Relaxed surfaces of Au5Tl (P6/mmm)

Miller indices refer to the conventional cell with roughly a = 5.6 Å, c = 4.7 Å. A slab's termination, or an adsorbate's site, needn't be the most stable one. Unless it was free, the lattice is the bulk crystal's, which may come from another functional.

A (10-10) slab (30 Au and 6 Tl atoms), relaxed in r2SCAN:
36
Lattice="7.2743 0 0 1.3493 7.1481 0 0 0 28.9505" pbc="T T F"
Au 7.899 3.649 7.332
Tl 4.843 3.527 7.445
Au 2.347 1.943 8.854
Au 6.677 5.547 9.111
Au 2.03 4.633 9.463
Au 4.113 6.442 9.537
Au 4.858 1.075 9.565
Au 7.101 2.836 9.829
Au 0.172 0.132 10.202
Au 4.496 3.758 10.505
Tl 2.241 1.766 11.999
Au 2.736 5.415 11.999
Au 5.945 1.811 12.079
Tl 6.477 5.558 12.148
Au 4.296 3.564 13.547
Au 0.027 0.023 13.748
Au 3.951 6.209 14.396
Au 4.715 0.894 14.475
Au 1.753 4.468 14.475
Au 6.829 2.726 14.555
Au 2.129 1.764 15.202
Au 6.484 5.372 15.404
Tl 4.302 3.377 16.802
Au 4.834 7.124 16.871
Tl 7.19 0.021 16.951
Au 0.769 3.52 16.951
Au 6.284 5.178 18.446
Au 1.983 1.655 18.749
Au 3.678 6.099 19.122
Au 4.572 0.712 19.385
Au 6.667 2.493 19.413
Au 1.476 4.302 19.488
Au 4.102 3.388 19.84
Au 8.432 6.993 20.096
Tl 5.937 5.408 21.506
Au 2.881 5.286 21.618

A (10-10) slab (15 Au and 3 Tl atoms), relaxed in r2SCAN with the first 6 atoms held:
18
Lattice="4.6423 0 0 0 5.6005 0 0 0 27.3338" pbc="T T F"
Au 2.321 0 12.05
Tl 0 2.8 12.05
Au 0 0 13.667
Au 2.321 1.4 14.475
Au 2.321 4.2 14.475
Au 0 2.8 15.284
Tl 0 0 7.218
Au 2.321 2.8 7.181
Au 0 2.8 8.683
Au 2.321 1.422 9.661
Au 2.321 4.179 9.661
Au 0 0 10.384
Tl 0 0 16.797
Au 2.321 2.8 16.917
Au 0 2.8 18.695
Au 2.321 1.382 19.333
Au 2.321 4.218 19.333
Au 0 0 19.697

A (20-21) slab (50 Au and 10 Tl atoms), relaxed in r2SCAN:
60
Lattice="10.8429 0 0 -2.8927 10.821 0 0 0 25.1473" pbc="T T F"
Tl 0.116 0.01 7.383
Tl 3.881 1.015 7.721
Au 2.475 9.406 8.136
Au 1.538 2.807 8.231
Au -0.225 9.094 8.225
Au 7.384 0.552 8.337
Au 4.072 3.857 8.285
Au 6.787 3.173 8.403
Au 5.963 5.969 8.41
Au 5.167 8.562 8.369
Au 9.451 2.403 8.583
Tl 2.63 6.457 8.574
Au 7.863 7.978 8.655
Au -0.004 4.367 10.036
Au 8.16 5.051 9.977
Au -0.771 7.021 10.108
Au 6.495 10.436 10.112
Au 0.553 1.612 10.481
Au -1.646 9.679 10.486
Au 3.834 9.74 10.522
Au 5.518 4.344 10.636
Au 2.572 3.581 10.82
Au 1.059 8.996 10.838
Tl 8.077 2.275 11.52
Tl 6.608 7.449 11.538
Au 1.131 6.081 11.886
Au 2.585 0.688 12.102
Au 4.544 2.651 12.556
Au 3.793 5.362 12.574
Au 9.214 5.362 12.574
Au 3.042 8.072 12.591
Au 2.347 10.772 12.574
Au 7.768 10.772 12.574
Au 5.001 10.035 13.045
Au 6.455 4.643 13.261
Tl 0.978 3.275 13.609
Tl -0.491 8.449 13.628
Au 6.527 1.728 14.309
Au 5.014 7.143 14.327
Au 2.068 6.379 14.511
Au 3.752 0.984 14.625
Au 9.232 1.044 14.662
Au 7.033 9.111 14.666
Au 1.091 0.288 15.035
Au 8.357 3.702 15.039
Au 7.59 6.357 15.112
Au -0.574 5.673 15.17
Au -0.277 2.745 16.492
Tl 4.956 4.267 16.573
Au -1.865 8.321 16.564
Au 1.623 4.755 16.737
Au 0.799 7.551 16.745
Au 2.419 2.161 16.779
Au 0.202 10.172 16.81
Au 7.811 1.63 16.922
Au 3.514 6.866 16.862
Au 6.048 7.917 16.916
Au 5.111 1.317 17.011
Tl 3.705 9.709 17.426
Tl 7.47 10.714 17.764

A (11-20) slab (25 Au and 5 Tl atoms), relaxed in r2SCAN with the first 12 atoms held:
30
Lattice="4.6423 0 0 0 9.7003 0 0 0 27.0011" pbc="T T F"
Au 2.321 0 11.4
Au 0 1.617 11.4
Tl 0 4.85 11.4
Au 0 8.084 11.4
Au 2.321 2.425 12.8
Au 2.321 7.275 12.8
Tl 0 0 14.201
Au 0 3.233 14.201
Au 2.321 4.85 14.201
Au 0 6.467 14.201
Au 2.321 2.425 15.601
Au 2.321 7.275 15.601
Tl 0 0 7.028
Au 2.321 1.518 7.607
Au 2.321 8.183 7.607
Au 0 3.196 8.537
Au 0 6.505 8.537
Au 2.321 4.85 8.577
Au 2.321 2.492 10.073
Au 2.321 7.208 10.073
Tl 0 4.85 16.874
Au 2.321 0 17.001
Au 0 1.61 17.044
Au 0 8.09 17.044
Au 2.321 2.297 18.544
Au 2.321 7.403 18.544
Au 0 3.377 19.533
Au 0 6.323 19.533
Au 2.321 4.85 19.656
Tl 0 0 19.821

A (21-30) slab (60 Au and 12 Tl atoms), relaxed in r2SCAN with the first 28 atoms held:
72
Lattice="9.2845 0 0 0 14.8175 0 0 0 25.3992" pbc="T T F"
Tl 0 5.292 10.866
Tl 4.642 5.292 10.866
Au 2.321 12.701 10.866
Au 6.963 12.701 10.866
Au 0 2.117 11.477
Au 4.642 2.117 11.477
Au 2.321 0.529 11.783
Au 6.963 0.529 11.783
Au 2.321 7.938 11.783
Au 6.963 7.938 11.783
Au 0 13.759 12.089
Au 4.642 13.759 12.089
Au 2.321 3.175 12.7
Au 6.963 3.175 12.7
Tl 0 10.584 12.7
Tl 4.642 10.584 12.7
Au 0 7.409 13.311
Au 4.642 7.409 13.311
Au 2.321 5.821 13.616
Au 6.963 5.821 13.616
Au 2.321 13.23 13.616
Au 6.963 13.23 13.616
Au 0 4.234 13.922
Au 4.642 4.234 13.922
Tl 0 1.058 14.533
Tl 4.642 1.058 14.533
Au 2.321 8.467 14.533
Au 6.963 8.467 14.533
Tl 4.71 9.327 7.466
Au 6.99 1.571 7.678
Tl 9.079 14.389 7.948
Tl 3.63 0.385 8.101
Au 6.964 4.684 8.056
Au 4.644 6.171 8.091
Au 9.275 6.178 8.143
Au 2.126 12.737 8.214
Au 2.31 4.709 8.263
Au 4.65 3.182 8.429
Au 9.281 3.151 8.465
Au 6.178 13.957 8.527
Au 2.33 7.418 8.965
Au 6.965 7.382 8.995
Au 4.64 11.843 9.403
Au 2.311 2.431 9.817
Au 2.403 10.125 9.761
Au 9.263 11.575 9.771
Au 6.916 10.116 9.901
Au 6.962 2.717 10.052
Au 0.018 8.588 10.075
Au 4.642 8.529 10.324
Au 0 12.639 15.075
Au 2.319 3.633 15.347
Au 4.66 12.579 15.324
Au 2.273 11.052 15.498
Au 6.953 3.919 15.583
Au 4.621 9.593 15.628
Au 7.045 11.043 15.638
Au 9.282 9.325 15.997
Au 2.323 13.786 16.404
Au 6.972 13.75 16.435
Au 4.639 3.199 16.934
Au 1.535 7.211 16.872
Au 0.008 3.169 16.97
Au 6.952 1.641 17.136
Au 6.768 8.43 17.185
Au 0.002 0.18 17.308
Au 4.633 0.172 17.257
Au 2.322 1.666 17.343
Tl 8.272 5.966 17.298
Tl 4.437 6.779 17.451
Au 2.348 4.78 17.721
Tl 0.068 11.84 17.933

A (11-21) slab (50 Au and 10 Tl atoms), relaxed in r2SCAN with the first 14 atoms held:
60
Lattice="7.2743 0 0 -1.6133 14.459 0 0 0 26.389" pbc="T T F"
Au 4.715 2.29 11.996
Au 3.908 9.519 11.996
Au 2.559 0.964 13.194
Au 0 2.169 13.194
Tl 2.156 4.579 13.194
Au 5.793 4.579 13.194
Au 4.312 6.989 13.194
Au 1.753 8.194 13.194
Au -0.807 9.399 13.194
Tl 1.349 11.809 13.194
Au 4.986 11.809 13.194
Au 3.505 14.218 13.194
Au -0.403 6.869 14.393
Au -1.21 14.098 14.393
Au 6.964 0.237 7.903
Tl 4.049 9.331 7.904
Tl 4.724 2.412 8.117
Au 0.654 2.698 8.409
Au 5.351 11.985 8.411
Au 3.039 13.463 8.391
Au 2.337 0.516 8.466
Au 6.339 5.042 8.509
Au 4.041 6.422 8.456
Au 1.52 7.732 8.486
Au -0.254 9.745 8.45
Au 1.725 5.034 9.438
Au 0.802 12.238 9.444
Tl -0.813 7.319 10.5
Au 4.252 4.721 10.736
Au 1.437 9.748 10.745
Au 2.255 2.524 10.766
Au 3.379 11.934 10.764
Au 2.043 14.411 10.844
Au -0.33 3.646 10.866
Au 2.813 7.161 10.885
Au -1.188 10.862 10.851
Tl -1.455 14.305 10.914
Au 1.499 1.997 15.504
Au 4.642 5.512 15.523
Au 0.655 9.207 15.545
Tl 4.154 9.312 15.475
Au 3.887 12.755 15.538
Au 2.056 6.634 15.623
Au -0.68 11.683 15.625
Au 1.262 13.869 15.644
Au 0.06 4.437 15.653
Tl 5.125 1.84 15.889
Au 1.897 11.38 16.945
Au 2.587 4.124 16.951
Au 2.791 1.426 17.903
Au 0.271 2.737 17.933
Au 5.247 4.117 17.88
Au 1.975 8.643 17.923
Au 2.952 13.872 17.939
Au 3.658 6.461 17.98
Au -0.341 10.155 17.998
Au 4.621 11.633 17.978
Tl -0.412 6.746 18.272
Au 4.622 8.921 18.486
Tl -1.35 14.286 18.485

A (21-31) slab (35 Au and 7 Tl atoms), relaxed in r2SCAN with the first 16 atoms held:
42
Lattice="7.2743 0 0 3.7692 10.1667 0 0 0 26.0513" pbc="T T F"
Au 8.081 5.483 10.894
Tl 2.963 3.141 11.463
Au 6.6 3.141 11.463
Au 8.484 8.224 11.463
Au 5.118 0.799 12.031
Au 6.328 9.795 12.315
Au 3.769 8.624 12.599
Au 7.678 1.199 13.168
Tl 5.925 6.282 13.168
Au 9.562 6.282 13.168
Au 8.081 3.94 13.736
Au 5.522 2.769 14.02
Au 2.963 1.599 14.304
Au 3.366 4.34 14.873
Au 5.25 9.423 14.873
Tl 8.888 9.423 14.873
Tl 7.343 0.869 7.195
Au 4.687 0.238 7.319
Au 5.958 9.183 7.717
Tl 8.664 7.372 7.982
Au 2.563 1.934 8.098
Au 4.356 7.097 8.097
Au 2.998 4.628 8.697
Au 7.767 3.44 8.928
Au 5.136 2.4 9.176
Au 5.607 5.096 9.655
Au 3.673 0.051 9.846
Au 5.967 7.799 10.342
Au 3.412 6.647 10.656
Au 3.906 7.017 15.375
Au 8.466 5.954 15.628
Au 5.888 4.771 16.028
Au 4.311 2.424 16.598
Au 6.351 7.438 16.751
Au 2.927 0.027 17.166
Au 4.193 9.014 17.459
Au 8.922 7.901 17.674
Au 5.612 0.424 17.92
Tl 1.88 2.646 18.049
Au 6.419 2.993 18.227
Au 7.792 5.332 18.177
Tl 3.833 5.957 18.381

A (10-11) slab (25 Au and 5 Tl atoms), relaxed in r2SCAN with the first 13 atoms held:
30
Lattice="5.6005 0 0 2.8002 6.7138 0 0 0 30.0504" pbc="T T F"
Au 5.6 5.546 11.672
Au 2.8 1.605 12.23
Au 2.8 4.378 12.789
Tl 5.6 3.21 13.907
Au 4.2 6.567 13.907
Au 7.001 6.567 13.907
Au 2.8 2.042 15.025
Au 2.8 4.815 15.584
Au 5.6 0.874 16.143
Au 1.4 3.063 17.261
Au 4.2 3.063 17.261
Tl 5.6 6.42 17.261
Au 2.8 5.252 18.379
Tl 2.8 3.969 7.305
Au 1.354 0.149 7.356
Au 4.246 0.149 7.356
Au 5.6 2.378 8.208
Au 5.6 5.064 8.79
Au 2.8 1.176 9.498
Au 4.191 3.404 10.514
Au 7.01 3.404 10.514
Tl 5.6 0.11 10.593
Au 5.6 1.313 18.909
Au 5.6 4.142 19.392
Au 4.198 6.286 20.605
Au 7.003 6.286 20.605
Au 2.8 1.7 21.719
Au 5.6 1.82 21.658
Au 5.6 4.464 22.164
Tl 2.8 4.311 22.715

A (30-31) slab (70 Au and 14 Tl atoms), relaxed in r2SCAN with the first 34 atoms held:
84
Lattice="11.201 0 0 2.8002 14.7472 0 0 0 25.0875" pbc="T T F"
Au 1.4 1.394 11.017
Au 4.2 1.394 11.017
Au 7.001 1.394 11.017
Au 9.801 1.394 11.017
Au 2.8 3.852 11.017
Au 8.401 3.852 11.017
Tl 5.6 8.768 11.017
Tl 11.201 8.768 11.017
Au 2.8 13.684 11.017
Au 8.401 13.684 11.017
Au 2.8 10.96 11.78
Au 8.401 10.96 11.78
Au 5.6 3.321 12.544
Au 11.201 3.321 12.544
Au 1.4 5.778 12.544
Au 4.2 5.778 12.544
Au 7.001 5.778 12.544
Au 9.801 5.778 12.544
Au 2.8 8.236 12.544
Au 8.401 8.236 12.544
Tl 5.6 13.152 12.544
Tl 11.201 13.152 12.544
Au 5.6 0.597 13.307
Au 11.201 0.597 13.307
Tl 2.8 2.789 14.071
Tl 8.401 2.789 14.071
Au 5.6 7.705 14.071
Au 11.201 7.705 14.071
Au 4.2 10.162 14.071
Au 7.001 10.162 14.071
Au 9.801 10.162 14.071
Au 12.601 10.162 14.071
Au 2.8 12.62 14.071
Au 8.401 12.62 14.071
Au 11.116 12.551 7.3
Tl 11.164 4.456 7.522
Tl 0.173 0.48 7.928
Au 6.934 7.305 8.046
Au 12.538 7.347 8.026
Au 9.831 7.396 8.016
Tl 8.451 14.384 7.972
Au 4.221 7.277 8.054
Au 2.725 4.875 8.197
Au 8.39 4.957 8.164
Au 11.213 9.779 8.195
Au 5.571 9.676 8.31
Au 9.03 2.399 8.579
Au 2.64 2.237 8.686
Tl 5.581 4.39 9.106
Au 11.282 14.472 9.228
Au 2.801 9.42 9.316
Au 8.362 9.419 9.328
Au 6.954 11.837 9.407
Au 4.229 11.851 9.405
Au 5.6 14.268 9.398
Au 12.633 11.849 9.485
Au 9.807 11.806 9.562
Au 2.745 6.671 10.314
Au 8.444 6.679 10.318
Au 5.656 4.886 14.773
Au 11.157 4.878 14.769
Au 12.595 14.498 15.526
Au 9.769 14.455 15.602
Au 5.601 12.036 15.69
Au 4.247 14.467 15.681
Au 6.972 14.453 15.683
Au 5.6 2.136 15.771
Au 11.24 2.138 15.759
Au 11.12 11.832 15.859
Tl 2.82 7.167 15.981
Au 5.761 9.32 16.401
Au 10.572 9.158 16.508
Au 2.83 1.881 16.778
Au 8.389 1.778 16.893
Au 11.212 6.599 16.923
Au 5.676 6.682 16.891
Au 1.467 4.251 17.041
Au 4.18 4.28 17.033
Au 7.063 4.209 17.062
Au 9.771 4.161 17.071
Tl 2.75 11.92 17.116
Tl 8.228 11.077 17.159
Tl 8.438 7.101 17.566
Au 11.286 13.753 17.787

A (0001) slab (30 Au and 6 Tl atoms), relaxed in r2SCAN with the first 12 atoms held:
36
Lattice="5.6005 0 0 0 9.7003 0 0 0 26.0056" pbc="T T F"
Tl 0 0 11.842
Au 2.8 1.617 11.842
Au 0 3.233 11.842
Tl 2.8 4.85 11.842
Au 0 6.467 11.842
Au 2.8 8.084 11.842
Au 2.8 0 14.163
Au 1.4 2.425 14.163
Au 4.2 2.425 14.163
Au 0 4.85 14.163
Au 1.4 7.275 14.163
Au 4.2 7.275 14.163
Tl 1.469 8.763 6.09
Tl 1.506 4.089 6.73
Au 4.204 8.808 7.149
Au 0.015 1.512 7.213
Au 2.82 1.55 7.162
Au 0.09 6.492 7.23
Au 1.381 2.425 9.525
Au 4.173 2.483 9.513
Au 0.001 4.843 9.504
Au 1.451 7.255 9.547
Au 4.212 7.271 9.51
Au 2.804 9.684 9.54
Au 2.803 1.615 16.454
Au 5.595 3.239 16.453
Au 0.001 6.465 16.453
Au 2.808 8.086 16.454
Tl 2.802 4.852 17.023
Tl 0.007 9.699 17.033
Au 1.413 2.42 18.792
Au 4.217 2.417 18.797
Au 0.021 4.846 18.795
Au 1.418 7.269 18.795
Au 4.218 7.273 18.798
Au 2.82 9.697 18.8
